Relaxed structures from a DFT study of CH3C(CH)OH adsorbed on Ru/Si-terminated CsCl-type RuSi(110)

They can include metastable forms and reference structures, such as a clean host or a free molecule. Learned potentials proposed many of the starting structures, and made any amorphous part.

A slab (C3H5ORu32Si32), relaxed in rev-vdW-DF2 with the first 32 atoms held:
73
Lattice="10.1525 0 0 -3.3842 9.5719 0 0 0 25" pbc="T T F"
Ru 0.846 1.196 6
Si 3.384 1.196 6
Ru 5.922 1.196 6
Si 8.46 1.196 6
Si 0 3.59 6
Ru 2.538 3.59 6
Si 5.076 3.59 6
Ru 7.614 3.59 6
Ru -0.846 5.982 6
Si 1.692 5.982 6
Ru 4.23 5.982 6
Si 6.768 5.982 6
Si -1.692 8.375 6
Ru 0.846 8.375 6
Si 3.384 8.375 6
Ru 5.922 8.375 6
Si 0 0 8.072
Ru 2.538 0 8.072
Si 5.076 0 8.072
Ru 7.614 0 8.072
Ru -0.846 2.393 8.072
Si 1.692 2.393 8.072
Ru 4.23 2.393 8.072
Si 6.768 2.393 8.072
Si -1.692 4.786 8.072
Ru 0.846 4.786 8.072
Si 3.384 4.786 8.072
Ru 5.922 4.786 8.072
Ru -2.538 7.179 8.072
Si 0 7.179 8.072
Ru 2.538 7.179 8.072
Si 5.076 7.179 8.072
Ru 0.849 1.206 10.092
Ru 2.522 3.606 10.083
Ru 7.62 3.564 10.142
Ru -0.848 5.979 10.081
Ru 4.213 5.994 10.085
Ru 0.851 8.385 10.083
Ru 5.926 8.369 10.079
Si 3.379 1.199 10.165
Ru 5.949 1.207 10.161
Si 8.472 1.192 10.18
Si 0.003 3.58 10.197
Si 5.042 3.611 10.175
Si 1.687 5.984 10.174
Si 6.764 5.99 10.16
Si -1.687 8.372 10.18
Si 3.388 8.369 10.188
Ru 2.563 0 12.123
Ru 4.15 2.396 12.119
Ru 0.823 4.802 12.126
Ru 5.908 4.849 12.116
Ru 2.509 7.187 12.124
Ru 7.621 7.153 12.122
Ru -0.776 2.285 12.201
Si -1.683 4.766 12.18
Si -3.293 9.513 12.22
Ru 4.369 9.5 12.153
Si 1.706 9.571 12.218
Si 1.66 2.387 12.327
Si 6.544 2.545 12.33
Si 3.384 4.793 12.254
Si -0.013 7.187 12.254
Si 5.068 7.18 12.321
C 7.686 1.76 13.577
H 7.521 0.647 13.896
H 7.56 4.059 14.507
C 8.478 2.361 14.585
H 9.544 0.574 15.147
O 8.234 3.602 15.07
C 9.34 1.581 15.53
H 0.143 2.097 15.699
H 8.825 1.511 16.503

A slab (C3H5ORu32Si32), relaxed in rev-vdW-DF2 with the first 32 atoms held:
73
Lattice="10.1525 0 0 -3.3842 9.5719 0 0 0 25" pbc="T T F"
Ru 0.846 1.196 6
Si 3.384 1.196 6
Ru 5.922 1.196 6
Si 8.46 1.196 6
Si 0 3.59 6
Ru 2.538 3.59 6
Si 5.076 3.59 6
Ru 7.614 3.59 6
Ru -0.846 5.982 6
Si 1.692 5.982 6
Ru 4.23 5.982 6
Si 6.768 5.982 6
Si -1.692 8.375 6
Ru 0.846 8.375 6
Si 3.384 8.375 6
Ru 5.922 8.375 6
Si 0 0 8.072
Ru 2.538 0 8.072
Si 5.076 0 8.072
Ru 7.614 0 8.072
Ru -0.846 2.393 8.072
Si 1.692 2.393 8.072
Ru 4.23 2.393 8.072
Si 6.768 2.393 8.072
Si -1.692 4.786 8.072
Ru 0.846 4.786 8.072
Si 3.384 4.786 8.072
Ru 5.922 4.786 8.072
Ru -2.538 7.179 8.072
Si 0 7.179 8.072
Ru 2.538 7.179 8.072
Si 5.076 7.179 8.072
Ru 0.848 1.19 10.084
Ru 5.926 1.206 10.082
Ru 2.535 3.602 10.095
Ru -0.843 5.957 10.143
Ru 4.215 5.996 10.085
Ru 0.845 8.369 10.079
Ru 5.902 8.387 10.081
Si 3.394 1.191 10.176
Si 8.465 1.192 10.186
Si 0.005 3.583 10.182
Si 5.072 3.596 10.166
Ru 7.647 3.595 10.165
Si 1.695 5.976 10.197
Si 6.736 6.003 10.173
Si -1.694 8.382 10.156
Si 3.38 8.379 10.173
Ru 7.587 0.016 12.121
Ru 4.253 2.399 12.12
Ru 5.859 4.793 12.12
Ru 2.521 7.197 12.124
Ru -2.56 7.252 12.108
Ru -0.827 9.539 12.121
Ru -0.695 2.311 12.172
Si 1.789 2.32 12.194
Si 6.777 2.396 12.211
Ru 0.916 4.687 12.21
Si 0.005 7.146 12.194
Si 5.067 0.011 12.254
Si 3.365 4.79 12.328
Si 5.074 7.187 12.254
Si 6.764 9.569 12.325
Si 8.256 4.971 12.361
C -0.772 4.113 13.57
H 9.063 3.024 13.881
C 0.176 4.584 14.524
H 0.916 2.824 14.791
H -0.588 6.59 14.768
O 0.898 3.686 15.26
C 0.083 5.882 15.268
H 1.073 6.342 15.393
H -0.319 5.664 16.272

A slab (C3H5ORu32Si32), relaxed in rev-vdW-DF2 with the first 32 atoms held:
73
Lattice="10.1525 0 0 -3.3842 9.5719 0 0 0 25" pbc="T T F"
Ru 0.846 1.196 6
Si 3.384 1.196 6
Ru 5.922 1.196 6
Si 8.46 1.196 6
Si 0 3.59 6
Ru 2.538 3.59 6
Si 5.076 3.59 6
Ru 7.614 3.59 6
Ru -0.846 5.982 6
Si 1.692 5.982 6
Ru 4.23 5.982 6
Si 6.768 5.982 6
Si -1.692 8.375 6
Ru 0.846 8.375 6
Si 3.384 8.375 6
Ru 5.922 8.375 6
Si 0 0 8.072
Ru 2.538 0 8.072
Si 5.076 0 8.072
Ru 7.614 0 8.072
Ru -0.846 2.393 8.072
Si 1.692 2.393 8.072
Ru 4.23 2.393 8.072
Si 6.768 2.393 8.072
Si -1.692 4.786 8.072
Ru 0.846 4.786 8.072
Si 3.384 4.786 8.072
Ru 5.922 4.786 8.072
Ru -2.538 7.179 8.072
Si 0 7.179 8.072
Ru 2.538 7.179 8.072
Si 5.076 7.179 8.072
Ru 0.838 1.203 10.092
Ru 5.922 1.205 10.078
Ru 2.54 3.575 10.08
Ru 7.599 3.613 10.1
Ru -0.856 6.009 10.108
Ru 4.226 5.962 10.069
Ru 0.844 8.383 10.098
Ru 5.957 8.354 10.12
Si 3.375 1.187 10.169
Si 8.455 1.202 10.17
Si 0.014 3.582 10.181
Si 5.058 3.58 10.19
Si 1.705 5.984 10.173
Si 6.739 5.991 10.219
Si -1.687 8.366 10.203
Si 3.388 8.359 10.191
Ru 2.506 0.005 12.131
Ru 7.617 0.008 12.105
Ru 4.212 2.343 12.12
Ru 9.282 2.406 12.131
Si -1.589 4.764 12.146
Ru 0.903 4.784 12.116
Ru 2.527 7.168 12.139
Si -0.004 0.014 12.17
Si 6.753 2.379 12.246
Ru 5.869 4.797 12.155
Si 1.687 2.409 12.281
Si 3.405 4.79 12.259
Ru 7.631 7.037 12.267
Si 0 7.18 12.301
Si 1.692 9.549 12.26
Si 5.003 7.231 12.613
C 6.246 7.391 14.032
O 6.458 5.047 14.383
H 7.143 4.361 14.541
C 7.061 6.337 14.461
H 6.402 8.35 14.535
H -1.257 5.705 15.414
C -2.063 6.444 15.547
H -1.606 7.443 15.537
H 7.619 6.268 16.529

A slab (C3H5ORu32Si32), relaxed in rev-vdW-DF2 with the first 32 atoms held:
73
Lattice="10.1525 0 0 -3.3842 9.5719 0 0 0 25" pbc="T T F"
Ru 0.846 1.196 6
Si 3.384 1.196 6
Ru 5.922 1.196 6
Si 8.46 1.196 6
Si 0 3.59 6
Ru 2.538 3.59 6
Si 5.076 3.59 6
Ru 7.614 3.59 6
Ru -0.846 5.982 6
Si 1.692 5.982 6
Ru 4.23 5.982 6
Si 6.768 5.982 6
Si -1.692 8.375 6
Ru 0.846 8.375 6
Si 3.384 8.375 6
Ru 5.922 8.375 6
Si 0 0 8.072
Ru 2.538 0 8.072
Si 5.076 0 8.072
Ru 7.614 0 8.072
Ru -0.846 2.393 8.072
Si 1.692 2.393 8.072
Ru 4.23 2.393 8.072
Si 6.768 2.393 8.072
Si -1.692 4.786 8.072
Ru 0.846 4.786 8.072
Si 3.384 4.786 8.072
Ru 5.922 4.786 8.072
Ru -2.538 7.179 8.072
Si 0 7.179 8.072
Ru 2.538 7.179 8.072
Si 5.076 7.179 8.072
Ru 0.853 1.204 10.083
Ru 5.943 1.187 10.083
Ru 7.631 3.577 10.085
Ru -0.854 5.984 10.079
Ru 4.205 5.979 10.142
Ru 0.854 8.381 10.092
Ru 5.919 8.373 10.081
Si 3.389 1.192 10.165
Si 8.463 1.192 10.174
Si -0.008 3.591 10.188
Ru 2.539 3.618 10.161
Si 5.108 3.564 10.175
Si 1.684 5.992 10.18
Si 6.777 5.981 10.16
Si -1.697 8.379 10.18
Si 3.374 8.375 10.197
Ru 2.53 0.023 12.123
Ru 4.26 2.318 12.119
Ru -0.829 2.368 12.124
Ru 5.986 4.794 12.116
Ru 7.587 7.177 12.122
Ru 4.253 9.556 12.126
Si 1.687 2.405 12.218
Ru 0.732 4.893 12.153
Si -0.086 7.245 12.221
Ru 2.413 7.209 12.202
Si 5.054 7.18 12.181
Si 6.775 2.395 12.254
Si 3.601 4.624 12.329
Si -1.689 4.779 12.321
Si 1.697 9.539 12.328
Si -3.372 9.563 12.253
C 2.482 5.439 13.578
H 1.487 4.914 13.896
H 4.693 6.081 14.506
C 2.788 6.379 14.591
O 4.039 6.56 15.073
H 0.748 6.787 15.156
C 1.766 6.929 15.538
H 1.934 8.001 15.712
H 1.872 6.416 16.509

A slab (C3H5ORu32Si32), relaxed in rev-vdW-DF2 with the first 32 atoms held:
73
Lattice="10.1525 0 0 -3.3842 9.5719 0 0 0 25" pbc="T T F"
Ru 0.846 1.196 6
Si 3.384 1.196 6
Ru 5.922 1.196 6
Si 8.46 1.196 6
Si 0 3.59 6
Ru 2.538 3.59 6
Si 5.076 3.59 6
Ru 7.614 3.59 6
Ru -0.846 5.982 6
Si 1.692 5.982 6
Ru 4.23 5.982 6
Si 6.768 5.982 6
Si -1.692 8.375 6
Ru 0.846 8.375 6
Si 3.384 8.375 6
Ru 5.922 8.375 6
Si 0 0 8.072
Ru 2.538 0 8.072
Si 5.076 0 8.072
Ru 7.614 0 8.072
Ru -0.846 2.393 8.072
Si 1.692 2.393 8.072
Ru 4.23 2.393 8.072
Si 6.768 2.393 8.072
Si -1.692 4.786 8.072
Ru 0.846 4.786 8.072
Si 3.384 4.786 8.072
Ru 5.922 4.786 8.072
Ru -2.538 7.179 8.072
Si 0 7.179 8.072
Ru 2.538 7.179 8.072
Si 5.076 7.179 8.072
Ru 0.823 1.215 10.108
Ru 5.924 1.2 10.088
Ru 2.511 3.614 10.111
Ru 7.639 3.575 10.108
Ru -0.813 5.964 10.11
Ru 4.233 5.981 10.092
Ru 0.843 8.378 10.092
Ru 5.924 8.379 10.087
Si 3.383 1.193 10.186
Si 8.454 1.187 10.2
Si -0.009 3.575 10.211
Si 5.076 3.592 10.178
Si 1.705 5.999 10.193
Si 6.764 5.981 10.186
Si -1.69 8.376 10.178
Si 3.383 8.373 10.167
Ru 4.24 2.401 12.119
Ru 5.917 4.772 12.133
Ru -2.532 7.189 12.118
Ru 2.543 7.189 12.121
Ru 4.212 9.545 12.123
Ru -0.86 9.564 12.132
Si 1.737 2.38 12.221
Si 6.756 2.376 12.249
Ru 9.301 2.389 12.194
Ru 0.82 4.747 12.236
Si 8.432 4.822 12.22
Si 5.058 0.007 12.274
Si 3.38 4.787 12.267
Si 0 7.177 12.26
Si 5.088 7.164 12.276
Si 6.754 9.552 12.252
C 0.627 4.616 14.316
O -0.661 2.617 14.432
H 1.124 5.396 14.901
H 8.821 2.207 15.01
C -0.029 3.714 15.061
C -0.17 3.675 16.549
H -1.232 3.712 16.852
H 0.267 2.754 16.969
H 0.337 4.536 17
